Relaxed point defects in LaAuSb2 (P4/nmm)

Each is one defect in a periodic cell, named by the atoms that it adds and removes. Nearby atoms may have rearranged, and its site needn't be the most stable one. Unless it was free, the lattice is the bulk crystal's, which may come from another functional.

One La vacancy (Au12La11Sb24), relaxed in PBEsol:
47
Lattice="-4.4277 8.8555 0 0 -4.4277 -10.3196 -13.2832 -8.8555 -20.6392" pbc="T T T"
Sb -14.32 -10.023 -29.135
Sb -12.185 -9.986 -25.85
Sb -14.416 -3.318 -25.814
Sb -14.385 -7.743 -25.749
La -9.984 -9.962 -23.224
La -14.379 -5.535 -23.204
Sb -12.176 -7.753 -22.343
Sb -12.19 -3.311 -22.322
Au -9.946 -7.744 -20.575
Au -12.16 -5.548 -20.557
Au -9.958 -3.427 -20.57
Au -16.612 -1.116 -20.566
Au -12.279 -1.077 -20.579
Au -14.419 -3.303 -20.54
Sb -9.959 -1.12 -18.923
Sb -14.484 -1.026 -18.777
Sb -10.045 -5.63 -18.731
La -12.191 -3.308 -18.026
La -7.748 -3.308 -18.023
La -12.165 1.108 -18.001
Sb -7.742 -5.539 -15.434
Sb -9.968 -3.311 -15.449
Sb -5.537 -3.329 -15.428
Sb -12.179 -1.114 -15.446
Sb -7.757 -1.105 -15.439
Sb -9.96 1.108 -15.43
La -9.978 -1.117 -12.87
La -5.532 -1.1 -12.898
La -9.964 3.305 -12.855
Sb -7.753 -3.313 -12.07
Sb -3.318 -3.32 -12.074
Sb -7.742 1.106 -12.036
Au -5.534 -3.303 -10.315
Au -1.125 -3.339 -10.265
Au -3.261 -1.106 -10.267
Au -5.52 1.202 -10.264
Au -7.651 3.334 -10.258
Au -7.831 -1.115 -10.249
Sb -5.542 -1.082 -8.576
Sb -5.446 3.414 -8.416
La -3.312 1.107 -7.679
La -7.758 5.549 -7.686
Sb -3.312 3.338 -5.175
Sb -5.511 5.534 -5.183
Sb -3.321 -1.112 -5.11
La -1.089 -1.107 -2.579
Sb -3.318 5.53 -1.742

One Au vacancy (Au11La12Sb24), relaxed in PBEsol:
47
Lattice="-4.4277 8.8555 0 0 -4.4277 -10.3196 -13.2832 -8.8555 -20.6392" pbc="T T T"
Sb -14.393 -9.974 -29.147
La -12.155 -12.178 -28.404
Sb -12.165 -9.961 -25.804
Sb -14.396 -7.762 -25.804
Sb -14.387 -3.304 -25.791
La -14.379 -5.563 -23.247
La -14.392 -1.102 -23.192
Sb -12.177 -3.32 -22.442
Sb -12.155 -7.751 -22.313
Au -14.365 -3.411 -20.67
Au -9.985 -3.232 -20.674
Au -12.169 -5.558 -20.63
Au -16.589 -1.094 -20.632
Au -12.187 -1.08 -20.632
Sb -9.965 -5.543 -18.981
Sb -14.384 -1.097 -18.974
Sb -9.958 -1.093 -18.832
La -7.768 -7.736 -18.082
La -12.172 -3.315 -18.05
La -7.773 -3.322 -18.044
Sb -7.762 -5.532 -15.486
Sb -9.963 -3.311 -15.458
Sb -5.529 -3.316 -15.493
Sb -12.177 -1.112 -15.486
Sb -7.752 -1.118 -15.466
Sb -9.988 1.09 -15.47
La -5.549 -5.514 -12.927
La -9.964 -1.12 -12.868
La -5.545 -1.126 -12.919
Sb -3.32 -3.322 -12.13
Sb -7.745 1.122 -12.106
Sb -7.77 -3.318 -11.994
Au -5.485 -3.312 -10.303
Au -1.157 -3.327 -10.303
Au -7.758 -1.111 -10.317
Au -3.315 -1.123 -10.312
Au -5.539 1.104 -10.325
Au -7.755 3.333 -10.32
Sb -5.526 -1.097 -8.526
Sb -5.547 3.312 -8.53
La -3.3 1.12 -7.734
La -7.75 5.537 -7.703
Sb -3.319 -1.103 -5.16
Sb -3.315 3.324 -5.179
Sb -5.513 5.535 -5.165
La -1.092 -1.101 -2.597
Sb -3.324 5.519 -1.773

One Sb vacancy (Au12La12Sb23), relaxed in PBEsol:
47
Lattice="-4.4277 8.8555 0 0 -4.4277 -10.3196 -13.2832 -8.8555 -20.6392" pbc="T T T"
Sb -14.404 -9.925 -29.27
La -16.617 -3.329 -28.368
Sb -12.188 -9.981 -25.773
Sb -14.4 -7.748 -25.774
Sb -14.406 -3.335 -25.767
La -14.351 -5.568 -23.187
La -14.365 -1.106 -23.202
Sb -12.16 -7.806 -22.389
Sb -12.219 -3.328 -22.319
Au -14.633 -3.311 -20.819
Au -16.614 -1.326 -20.815
Au -9.931 -7.669 -20.629
Au -12.1 -5.577 -20.602
Au -9.967 -3.324 -20.58
Au -12.103 -1.074 -20.608
Sb -14.414 -1.108 -18.98
Sb -9.966 -5.524 -18.736
Sb -9.961 -1.12 -18.739
La -12.206 -3.309 -18.031
La -7.72 -3.327 -18.037
La -12.178 1.109 -18.027
Sb -7.738 -5.532 -15.464
Sb -9.957 -3.316 -15.468
Sb -5.531 -3.329 -15.46
Sb -12.185 -1.112 -15.465
Sb -7.746 -1.097 -15.471
Sb -9.956 1.111 -15.474
La -9.969 -1.095 -12.904
La -5.562 -1.114 -12.877
La -9.952 3.305 -12.892
Sb -7.748 -3.323 -12.151
Sb -3.336 -3.261 -12.061
Sb -7.706 1.111 -11.991
Au -3.309 -0.881 -10.494
Au -5.286 1.103 -10.498
Au -5.568 -3.403 -10.301
Au -1.104 -3.322 -10.306
Au -7.826 -1.146 -10.288
Au -7.822 3.364 -10.278
Sb -5.512 -1.102 -8.663
Sb -5.515 3.286 -8.63
La -3.306 -3.306 -7.734
La -3.319 1.112 -7.742
Sb -3.319 -1.105 -5.154
Sb -3.318 3.327 -5.133
Sb -5.527 5.545 -5.131
La -1.15 -1.08 -2.549
